Relaxed structures: Ti3WMo2B4

One point defect at a time was put into Ti3WMo2B4: Mo vacancy; H interstitial; N interstitial. The perfect cell has 30 atoms. Its lattice was held, and the atoms relaxed.

Ti3WMo2B4 (Amm2), relaxed in r2SCAN:
{"group": "Amm2", "cell": {"a": 3.158, "b": 8.448, "c": 8.467}, "sites": [["B", "2b", 0.5, 0, 0.564], ["B", "2b", 0.5, 0, 0.7822], ["B", "4e", 0.5, 0.1083, 0.1763], ["Mo", "4d", 0, 0.1765, 0.6736], ["Ti", "2a", 0, 0, 0.0002], ["Ti", "4e", 0.5, 0.2482, 0.9244], ["W", "2a", 0, 0, 0.353]]}

Ti3WMo2B4 (Amm2), relaxed in PBEsol:
{"group": "Amm2", "cell": {"a": 3.135, "b": 8.394, "c": 8.433}, "sites": [["B", "2a", 0, 0, 0.5638], ["B", "2a", 0, 0, 0.7825], ["B", "4d", 0, 0.1087, 0.1761], ["Mo", "4e", 0.5, 0.1767, 0.6737], ["Ti", "2b", 0.5, 0, 0.9999], ["Ti", "4d", 0, 0.2478, 0.9245], ["W", "2b", 0.5, 0, 0.3533]]}

A neutral Mo vacancy in Ti3WMo2B4 (Amm2), 30-atom cell, relaxed in r2SCAN:
29
Lattice="3.1579 -4.2239 4.2337 -3.1579 4.2239 4.2337 -6.3158 -4.2239 4.2337" pbc="T T T"
B -1.571 -0.94 1.502
W -3.15 -0.023 2.985
Ti -1.618 2.132 3.508
Ti -4.729 -2.119 3.597
Ti -1.546 -2.105 3.674
Ti 1.544 -2.097 3.672
B -4.734 0.031 4.776
B -1.58 0.025 4.796
B -1.588 -5.16 5.73
B -4.739 -5.146 5.735
B -1.623 -3.378 5.737
B 1.611 -3.372 5.729
B -4.73 -3.321 5.725
Mo -6.298 -1.492 5.709
Mo -3.172 -1.493 5.706
Mo -3.16 1.498 5.702
B -4.735 0.027 6.624
B -1.605 0.047 6.597
W -6.318 -4.214 7.231
W -3.166 -4.235 7.231
Ti -1.545 -2.095 7.727
Ti -4.732 -2.102 7.828
Ti -3.159 -8.413 8.461
Ti -6.321 -0.008 8.461
Ti -3.151 -0.042 8.461
B -4.742 -4.209 9.039
Mo -6.318 -2.743 9.941
Mo -3.15 -2.732 9.93
B -4.711 -4.187 10.829

A neutral Mo vacancy in Ti3WMo2B4 (Amm2), 30-atom cell, relaxed in PBEsol:
29
Lattice="3.1354 -4.1969 4.2167 -3.1354 4.1969 4.2167 -6.2709 -4.1969 4.2167" pbc="T T T"
B -1.56 -0.936 1.492
W -3.127 -0.028 2.979
Ti -1.61 2.125 3.5
Ti -4.697 -2.11 3.584
Ti -1.532 -2.098 3.656
Ti 1.531 -2.092 3.655
B -4.701 0.029 4.755
B -1.562 0.021 4.775
B -4.706 -5.118 5.709
B -1.576 -5.128 5.705
B -4.696 -3.296 5.702
B -1.608 -3.349 5.713
B 1.597 -3.343 5.708
Mo -6.257 -1.483 5.687
Mo -3.146 -1.485 5.685
Mo -3.135 1.488 5.678
B -4.702 0.027 6.6
B -1.587 0.043 6.574
W -6.273 -4.186 7.205
W -3.144 -4.207 7.204
Ti -1.529 -2.078 7.703
Ti -4.698 -2.084 7.797
Ti -3.137 -8.361 8.425
Ti -6.277 -0.006 8.425
Ti -3.128 -0.039 8.423
B -4.714 -4.186 9
Mo -6.275 -2.714 9.898
Mo -3.129 -2.713 9.891
B -4.684 -4.163 10.787

A neutral H interstitial in Ti3WMo2B4 (Amm2), 30-atom cell, relaxed in r2SCAN:
31
Lattice="3.1579 -4.2239 4.2337 -3.1579 4.2239 4.2337 -6.3158 -4.2239 4.2337" pbc="T T T"
B -1.58 -0.917 1.433
W -3.155 0.006 2.925
Ti -4.674 -2.114 3.543
Ti -1.58 -2.126 3.536
Ti 1.517 -2.112 3.545
B -4.735 0.001 4.717
B -1.587 -0.004 4.714
Mo -6.312 -1.492 5.647
Mo -3.159 -1.495 5.647
Mo -0.004 -1.488 5.648
Mo -3.16 1.484 5.647
B -4.74 -5.142 5.667
B -1.574 -5.14 5.667
B -4.735 -3.311 5.667
B -1.577 -3.307 5.665
B 1.574 -3.309 5.664
B -4.739 -0.003 6.569
B -1.604 -0.018 6.558
W -6.32 -4.215 7.16
W -3.158 -4.215 7.16
H -3.158 -6.893 7.459
Ti -7.892 -2.098 7.772
Ti -4.736 -2.098 7.769
Ti -1.583 -2.099 7.773
Ti -6.314 -0.005 8.414
Ti -3.161 -0.001 8.414
Ti 0.002 -0.015 8.426
B -4.731 -4.226 8.947
Mo -6.315 -2.751 9.863
Mo -3.156 -2.738 9.878
B -4.709 -4.249 10.792

A neutral H interstitial in Ti3WMo2B4 (Amm2), 30-atom cell, relaxed in PBEsol:
31
Lattice="3.1354 -4.1969 4.2167 -3.1354 4.1969 4.2167 -6.2709 -4.1969 4.2167" pbc="T T T"
B -1.569 -0.915 1.425
W -3.132 0.006 2.915
Ti -4.635 -2.103 3.53
Ti -1.569 -2.116 3.522
Ti 1.502 -2.101 3.532
B -4.701 0 4.696
B -1.575 -0.004 4.694
B -4.706 -5.114 5.643
B -1.562 -5.112 5.642
B -4.701 -3.287 5.642
B -1.566 -3.283 5.641
B 1.562 -3.284 5.639
Mo -6.267 -1.485 5.623
Mo -3.136 -1.488 5.626
Mo -0.005 -1.48 5.627
Mo -3.139 1.477 5.624
B -4.705 -0.004 6.545
B -1.59 -0.014 6.537
W -6.276 -4.188 7.133
W -3.135 -4.191 7.133
H -3.135 -6.843 7.433
Ti -7.837 -2.082 7.74
Ti -4.702 -2.082 7.738
Ti -1.572 -2.083 7.742
Ti -6.269 -0.006 8.378
Ti -3.138 -0.002 8.377
Ti 0.001 -0.015 8.389
B -4.698 -4.198 8.909
Mo -6.27 -2.732 9.823
Mo -3.132 -2.72 9.839
B -4.678 -4.218 10.754

A neutral N interstitial in Ti3WMo2B4 (Amm2), 30-atom cell, relaxed in r2SCAN:
31
Lattice="3.1579 -4.2239 4.2337 -3.1579 4.2239 4.2337 -6.3158 -4.2239 4.2337" pbc="T T T"
B -1.582 -0.895 1.452
W -3.141 0.041 2.957
Ti -4.47 -2.128 3.567
Ti -1.578 -2.114 3.575
Ti 1.313 -2.109 3.581
B -4.695 0.023 4.765
B -1.581 0.028 4.756
B -4.777 -5.114 5.664
B -1.539 -5.128 5.683
B -4.684 -3.314 5.741
B -1.581 -3.301 5.713
B 1.532 -3.298 5.714
Mo -6.308 -1.457 5.655
Mo -3.145 -1.481 5.703
Mo -0.024 -1.456 5.718
Mo -3.176 1.513 5.657
B -4.738 -0.007 6.611
B -1.629 0.001 6.599
W -3.157 -4.28 7.192
W -6.337 -4.173 7.189
N -3.157 -6.355 7.811
Ti -7.888 -2.072 7.807
Ti -4.736 -2.098 7.807
Ti -1.588 -2.084 7.805
Ti -3.161 -8.366 8.444
Ti -6.291 -0.026 8.461
Ti -3.178 -0.01 8.457
B -4.779 -4.183 9.002
Mo -6.32 -2.733 9.934
Mo -3.133 -2.737 9.886
B -4.683 -4.248 10.832

A neutral N interstitial in Ti3WMo2B4 (Amm2), 30-atom cell, relaxed in PBEsol:
31
Lattice="3.1354 -4.1969 4.2167 -3.1354 4.1969 4.2167 -6.2709 -4.1969 4.2167" pbc="T T T"
B -1.57 -0.891 1.446
W -3.118 0.043 2.945
Ti -4.43 -2.118 3.554
Ti -1.567 -2.103 3.562
Ti 1.296 -2.096 3.567
B -4.662 0.021 4.741
B -1.57 0.028 4.737
B -4.744 -5.085 5.641
Mo -6.262 -1.456 5.625
Mo -3.153 1.504 5.633
B -1.527 -5.102 5.661
B -4.652 -3.288 5.714
B -1.57 -3.277 5.689
B 1.522 -3.268 5.688
Mo -3.123 -1.474 5.684
Mo -0.025 -1.447 5.698
B -4.704 -0.007 6.585
B -1.618 0.003 6.58
W -3.134 -4.255 7.165
W -6.293 -4.143 7.163
N -3.135 -6.313 7.777
Ti -7.833 -2.055 7.777
Ti -4.701 -2.083 7.778
Ti -1.576 -2.068 7.775
Ti -3.138 -8.309 8.407
Ti -6.245 -0.03 8.423
Ti -3.156 -0.011 8.421
B -4.744 -4.157 8.964
Mo -3.109 -2.719 9.845
Mo -6.276 -2.713 9.904
B -4.649 -4.219 10.792
